Relaxed structures: Ta(110) on CaTiO3(100) (orthorhombic perovskite structure)

The metal film is strained to fit the substrate, and the learned potential PET-MAD placed it. DFT then relaxed the substrate's upper half and the film's two nearest planes, with the rest of the film rigid.

The interface (16 Ca, 48 O, 44 Ta and 16 Ti atoms), relaxed in r2SCAN+rVV10:
124
Lattice="0 5.3505 0 -15.2156 0 0 0 0 29.952" pbc="T T F"
O -15.111 1.726 5.5
O -11.515 1.726 5.5
O -7.503 1.726 5.5
O -3.908 1.726 5.5
O -13.313 4.987 6.15
O -5.705 4.987 6.15
Ca -9.509 2.681 6.242
Ca -1.901 2.681 6.242
O -9.509 0.121 6.401
O -1.902 0.121 6.401
Ti -15.131 0.257 6.456
Ti -11.495 0.257 6.456
Ti -7.523 0.257 6.456
Ti -3.887 0.257 6.456
Ca -13.313 2.774 6.593
Ca -5.705 2.774 6.593
O -11.18 3.74 7.515
O -7.839 3.74 7.515
O -3.572 3.74 7.515
O -0.231 3.74 7.515
O -14.922 1.06 8.074
O -11.704 1.06 8.074
O -7.314 1.06 8.074
O -4.096 1.06 8.074
Ca -9.51 5.338 8.905
Ca -1.902 5.338 8.905
Ti -11.407 2.808 9.105
Ti -7.613 2.808 9.105
Ti -3.799 2.808 9.105
Ti -0.005 2.808 9.105
O -13.313 3.09 9.055
O -5.706 3.09 9.055
O -9.509 2.283 9.19
O -1.901 2.283 9.19
Ca -13.313 0.095 9.478
Ca -5.706 0.095 9.478
O -11.104 4.233 10.292
O -7.916 4.233 10.292
O -3.496 4.233 10.292
O -0.308 4.233 10.292
O -14.903 1.542 10.709
O -11.719 1.581 10.788
O -7.297 1.588 10.81
O -4.127 1.574 10.776
Ca -9.517 2.761 11.588
Ca -1.919 2.752 11.576
Ti -11.389 0.063 11.85
Ti -0.029 0.049 11.859
Ti -7.64 0.066 11.867
Ti -3.776 0.059 11.868
O -9.518 0.42 11.909
O -1.902 0.424 11.945
O -13.289 4.965 11.888
O -5.724 4.982 11.94
Ca -13.386 2.647 12.015
Ca -5.665 2.662 12.129
O -0.272 3.733 12.909
O -3.51 3.871 13.13
O -11.119 3.823 13.181
O -8.007 3.85 13.153
O -14.958 1.162 13.421
O -3.992 1.221 13.527
O -11.536 1.131 13.567
O -7.469 1.182 13.603
Ca -9.53 5.32 14.238
Ca -1.952 5.32 14.284
Ca -13.317 5.224 14.377
Ca -5.656 5.32 14.384
Ti -0.033 2.681 14.59
Ti -11.417 2.627 14.697
Ti -7.603 2.714 14.701
O -5.757 3.078 14.731
Ti -3.713 2.658 14.751
O -13.315 2.774 14.868
O -1.823 2.22 15.045
O -0.102 4.489 15.24
O -9.589 2.073 15.579
O -3.828 4.446 15.844
O -8.117 4.531 15.937
O -11.022 4.333 15.962
Ta -5.417 3.179 17.009
Ta -13.67 2.145 17.076
Ta -4.114 0.816 17.239
Ta -1.289 1.595 17.191
Ta -15.107 4.606 17.163
Ta -9.599 0.065 17.309
Ta -6.864 0.384 17.345
Ta -8.208 2.845 17.331
Ta -10.93 2.643 17.361
Ta -2.592 3.888 17.445
Ta -12.38 5.107 17.444
Ta -14.404 0.613 19.63
Ta -6.106 1.938 19.621
Ta -0.597 2.994 19.63
Ta -13.069 3.5 19.649
Ta -4.726 4.834 19.609
Ta -1.93 0.058 19.672
Ta -11.662 1.085 19.7
Ta -8.874 1.472 19.677
Ta -3.351 2.413 19.656
Ta -10.273 3.979 19.692
Ta -7.487 4.383 19.663
Ta -9.573 0.045 22.005
Ta -6.806 0.531 22.005
Ta -4.04 1.018 22.005
Ta -1.273 1.504 22.005
Ta -13.723 1.99 22.005
Ta -10.956 2.477 22.005
Ta -8.19 2.963 22.005
Ta -5.423 3.45 22.005
Ta -2.657 3.936 22.005
Ta -15.106 4.423 22.005
Ta -12.339 4.909 22.005
Ta -1.965 0.045 24.336
Ta -14.414 0.531 24.336
Ta -11.648 1.018 24.336
Ta -8.881 1.504 24.336
Ta -6.115 1.99 24.336
Ta -3.348 2.477 24.336
Ta -0.582 2.963 24.336
Ta -13.031 3.45 24.336
Ta -10.264 3.936 24.336
Ta -7.498 4.422 24.336
Ta -4.731 4.909 24.336

The substrate's slab alone (16 Ca, 48 O and 16 Ti atoms), relaxed in r2SCAN+rVV10:
80
Lattice="0 5.3505 0 -15.2156 0 0 0 0 29.952" pbc="T T F"
O -15.111 1.726 5.5
O -11.515 1.726 5.5
O -7.503 1.726 5.5
O -3.908 1.726 5.5
O -13.313 4.987 6.15
O -5.705 4.987 6.15
Ca -9.509 2.681 6.242
Ca -1.901 2.681 6.242
O -9.509 0.121 6.401
O -1.902 0.121 6.401
Ti -15.131 0.257 6.456
Ti -11.495 0.257 6.456
Ti -7.523 0.257 6.456
Ti -3.887 0.257 6.456
Ca -13.313 2.774 6.593
Ca -5.705 2.774 6.593
O -11.18 3.74 7.515
O -7.839 3.74 7.515
O -3.572 3.74 7.515
O -0.231 3.74 7.515
O -14.922 1.06 8.074
O -11.704 1.06 8.074
O -7.314 1.06 8.074
O -4.096 1.06 8.074
Ca -9.51 5.338 8.905
Ca -1.902 5.338 8.905
Ti -11.407 2.808 9.105
Ti -7.613 2.808 9.105
Ti -3.799 2.808 9.105
Ti -0.005 2.808 9.105
O -13.313 3.09 9.055
O -5.706 3.09 9.055
O -9.509 2.283 9.19
O -1.901 2.283 9.19
Ca -13.313 0.095 9.478
Ca -5.706 0.095 9.478
O -11.104 4.233 10.292
O -7.916 4.233 10.292
O -3.496 4.233 10.292
O -0.308 4.233 10.292
O -14.908 1.567 10.773
O -11.72 1.567 10.773
O -7.3 1.567 10.773
O -4.112 1.567 10.773
Ca -9.51 2.765 11.549
Ca -1.902 2.765 11.549
O -13.314 4.949 11.839
O -5.706 4.949 11.839
Ti -15.209 0.129 11.94
Ti -11.418 0.129 11.941
Ti -7.601 0.129 11.94
Ti -3.811 0.129 11.941
O -9.51 0.414 11.991
O -1.902 0.414 11.991
Ca -13.314 2.659 12.144
Ca -5.706 2.659 12.144
O -11.108 3.726 12.961
O -7.913 3.726 12.961
O -3.5 3.726 12.961
O -0.305 3.726 12.961
O -14.972 1.044 13.541
O -11.656 1.044 13.541
O -7.364 1.044 13.541
O -4.048 1.044 13.541
Ca -9.51 0.078 14.456
Ca -1.902 0.078 14.456
O -13.314 2.843 14.601
O -5.706 2.843 14.601
Ti -11.322 2.913 14.572
Ti -7.698 2.913 14.572
Ti -3.715 2.913 14.572
Ti -0.09 2.913 14.572
Ca -13.314 5.28 14.804
Ca -5.706 5.28 14.804
O -9.51 2.288 14.881
O -1.902 2.288 14.881
O -11.293 4.371 15.547
O -7.727 4.371 15.546
O -3.685 4.371 15.547
O -0.12 4.371 15.546

The strained film alone (44 Ta atoms), relaxed in r2SCAN+rVV10:
44
Lattice="0 5.3505 0 -15.2156 0 0 0 0 29.952" pbc="T T F"
Ta -9.5 0.155 17.824
Ta -6.734 0.641 17.824
Ta -3.967 1.128 17.824
Ta -1.201 1.614 17.824
Ta -13.65 2.101 17.824
Ta -10.883 2.587 17.824
Ta -8.117 3.074 17.824
Ta -5.35 3.56 17.824
Ta -2.584 4.046 17.824
Ta -15.033 4.533 17.824
Ta -12.266 5.019 17.824
Ta -1.892 0.154 20.123
Ta -14.341 0.64 20.123
Ta -11.575 1.127 20.123
Ta -8.808 1.613 20.123
Ta -6.042 2.1 20.123
Ta -3.275 2.586 20.123
Ta -0.509 3.072 20.123
Ta -12.958 3.559 20.123
Ta -10.192 4.045 20.123
Ta -7.425 4.532 20.123
Ta -4.659 5.018 20.123
Ta -9.499 0.152 22.461
Ta -6.732 0.638 22.461
Ta -3.966 1.124 22.461
Ta -1.199 1.611 22.461
Ta -13.649 2.097 22.461
Ta -10.882 2.584 22.461
Ta -8.116 3.07 22.461
Ta -5.349 3.556 22.461
Ta -2.583 4.043 22.461
Ta -15.032 4.529 22.461
Ta -12.265 5.016 22.461
Ta -1.891 0.151 24.791
Ta -14.34 0.638 24.791
Ta -11.574 1.124 24.791
Ta -8.807 1.611 24.791
Ta -6.041 2.097 24.791
Ta -3.274 2.584 24.791
Ta -0.508 3.07 24.791
Ta -12.957 3.556 24.791
Ta -10.19 4.043 24.791
Ta -7.424 4.529 24.791
Ta -4.657 5.016 24.791
